Relaxed surfaces of CeSi (Cmcm)

Miller indices refer to the conventional cell with roughly a = 4.5 Å, b = 13.2 Å, c = 6.5 Å. A slab's termination, or an adsorbate's site, needn't be the most stable one. Unless it was free, the lattice is the bulk crystal's, which may come from another functional.

A (021) slab (16 Ce and 16 Si atoms, net moment 20.8 μB), relaxed in r2SCAN:
32
Lattice="8.9881 0 0 -2.2544 9.2811 0 0 0 23.5262" pbc="T T F"
Ce 2.234 7.846 7.793
Ce 6.728 7.846 7.793
Si 2.241 0.555 8.305
Si 6.735 0.555 8.305
Ce 2.236 3.699 8.571
Ce 6.73 3.699 8.571
Si -0.012 5.887 8.887
Si 4.482 5.887 8.887
Si -0.014 8.136 10.007
Si 4.48 8.136 10.007
Ce -0.007 1.001 10.349
Ce 4.487 1.001 10.349
Si -0.011 4.121 10.56
Si 4.483 4.121 10.56
Ce 2.235 6.339 11.117
Ce 6.729 6.339 11.117
Ce 2.236 3.011 12.409
Ce 6.731 3.011 12.409
Si -0.012 5.228 12.967
Si 4.482 5.228 12.967
Ce -0.016 8.349 13.177
Ce 4.478 8.349 13.177
Si -0.009 1.214 13.519
Si 4.485 1.214 13.519
Si -0.011 3.462 14.639
Si 4.483 3.462 14.639
Ce 2.235 5.651 14.955
Ce 6.729 5.651 14.955
Si 2.231 8.794 15.221
Si 6.725 8.794 15.221
Ce 2.237 1.504 15.734
Ce 6.731 1.504 15.734

A (021) slab with H added as an adsorbate (16 Ce, 1 H and 16 Si atoms, net moment 21.2 μB), relaxed in r2SCAN with the first 16 atoms held:
33
Lattice="8.9881 0 0 -2.2544 9.2811 0 0 0 23.5262" pbc="T T F"
Ce 2.234 7.846 6.543
Ce 6.728 7.846 6.543
Si 2.241 0.555 7.055
Si 6.735 0.555 7.055
Ce 2.236 3.699 7.321
Ce 6.73 3.699 7.321
Si -0.012 5.887 7.637
Si 4.482 5.887 7.637
Si -0.014 8.136 8.757
Si 4.48 8.136 8.757
Ce -0.007 1.001 9.099
Ce 4.487 1.001 9.099
Si -0.011 4.121 9.31
Si 4.483 4.121 9.31
Ce 2.235 6.339 9.867
Ce 6.729 6.339 9.867
Ce 2.252 3.002 11.144
Ce 6.715 3 11.137
Si -0.012 5.13 11.561
Si 4.483 5.247 11.734
Ce 4.473 8.37 11.964
Ce -0.01 8.306 12.078
Si -0.007 1.215 12.266
Si 4.483 1.232 12.29
Si -0.014 3.432 13.336
Si 4.486 3.488 13.394
Ce 2.122 5.697 13.69
Ce 6.84 5.705 13.686
H -0.013 6.674 13.769
Si 2.256 8.872 14.028
Si 6.699 8.872 14.019
Ce 2.243 1.589 14.508
Ce 6.727 1.577 14.511

A (021) slab with H added as an adsorbate (16 Ce, 1 H and 16 Si atoms, net moment 19.8 μB), relaxed in r2SCAN with the first 16 atoms held:
33
Lattice="8.9881 0 0 -2.2544 9.2811 0 0 0 23.5262" pbc="T T F"
Ce 2.234 7.846 6.543
Ce 6.728 7.846 6.543
Si 2.241 0.555 7.055
Si 6.735 0.555 7.055
Ce 2.236 3.699 7.321
Ce 6.73 3.699 7.321
Si -0.012 5.887 7.637
Si 4.482 5.887 7.637
Si -0.014 8.136 8.757
Si 4.48 8.136 8.757
Ce -0.007 1.001 9.099
Ce 4.487 1.001 9.099
Si -0.011 4.121 9.31
Si 4.483 4.121 9.31
Ce 2.235 6.339 9.867
Ce 6.729 6.339 9.867
Ce 6.731 3.002 11.133
Ce 2.236 3.021 11.156
Si -0.01 5.237 11.732
Si 4.481 5.23 11.729
Ce 4.49 8.345 11.919
Ce -0.028 8.364 11.938
Si 4.489 1.186 12.247
Si -0.013 1.206 12.254
Si -0.062 3.438 13.341
Si 4.535 3.429 13.338
Ce 6.728 5.641 13.713
Ce 2.237 5.48 13.888
Si 2.23 8.756 13.935
Si 6.73 8.807 13.968
Ce 6.725 1.486 14.48
Ce 2.239 1.69 14.538
H 2.239 3.797 15.484

A (021) slab with N added as an adsorbate (16 Ce, 1 N and 16 Si atoms, net moment 20.2 μB), relaxed in r2SCAN with the first 16 atoms held:
33
Lattice="8.9881 0 0 -2.2544 9.2811 0 0 0 23.5262" pbc="T T F"
Ce 2.234 7.846 6.543
Ce 6.728 7.846 6.543
Si 2.241 0.555 7.055
Si 6.735 0.555 7.055
Ce 2.236 3.699 7.321
Ce 6.73 3.699 7.321
Si -0.012 5.887 7.637
Si 4.482 5.887 7.637
Si -0.014 8.136 8.757
Si 4.48 8.136 8.757
Ce -0.007 1.001 9.099
Ce 4.487 1.001 9.099
Si -0.011 4.121 9.31
Si 4.483 4.121 9.31
Ce 2.235 6.339 9.867
Ce 6.729 6.339 9.867
Ce 2.221 3.004 11.2
Ce 6.744 3.006 11.195
Si -0.019 5.227 11.721
Si 4.488 5.228 11.678
Ce -0.053 8.374 11.945
Ce 4.515 8.378 11.944
Si 4.486 1.16 12.123
Si -0.012 1.229 12.352
Si 4.492 3.492 13.335
Si -0.021 3.487 13.424
Ce 2.243 5.604 13.683
Ce 6.721 5.66 13.714
Si 2.233 8.749 13.931
Si 6.723 8.795 14.03
Ce 2.472 1.459 14.667
Ce 6.5 1.46 14.668
N 4.485 0.698 15.248

A (021) slab with N added as an adsorbate (16 Ce, 1 N and 16 Si atoms, net moment 20.7 μB), relaxed in r2SCAN with the first 16 atoms held:
33
Lattice="8.9881 0 0 -2.2544 9.2811 0 0 0 23.5262" pbc="T T F"
Ce 2.234 7.846 6.543
Ce 6.728 7.846 6.543
Si 2.241 0.555 7.055
Si 6.735 0.555 7.055
Ce 2.236 3.699 7.321
Ce 6.73 3.699 7.321
Si -0.012 5.887 7.637
Si 4.482 5.887 7.637
Si -0.014 8.136 8.757
Si 4.48 8.136 8.757
Ce -0.007 1.001 9.099
Ce 4.487 1.001 9.099
Si -0.011 4.121 9.31
Si 4.483 4.121 9.31
Ce 2.235 6.339 9.867
Ce 6.729 6.339 9.867
Ce 2.235 3.177 11.249
Ce 6.73 3.178 11.243
Si -0.011 5.323 11.803
Si 4.483 5.389 11.875
Ce 4.466 8.485 11.948
Ce -0.012 8.416 12.072
Si -0.019 1.305 12.296
Si 4.489 1.379 12.328
N -0.011 6.423 13.303
Si -0.015 3.421 13.417
Si 4.484 3.584 13.485
Ce 2.095 5.854 13.884
Ce 6.868 5.852 13.885
Si 2.262 8.993 14.032
Si 6.68 8.958 14.034
Ce 2.231 1.653 14.557
Ce 6.733 1.655 14.567
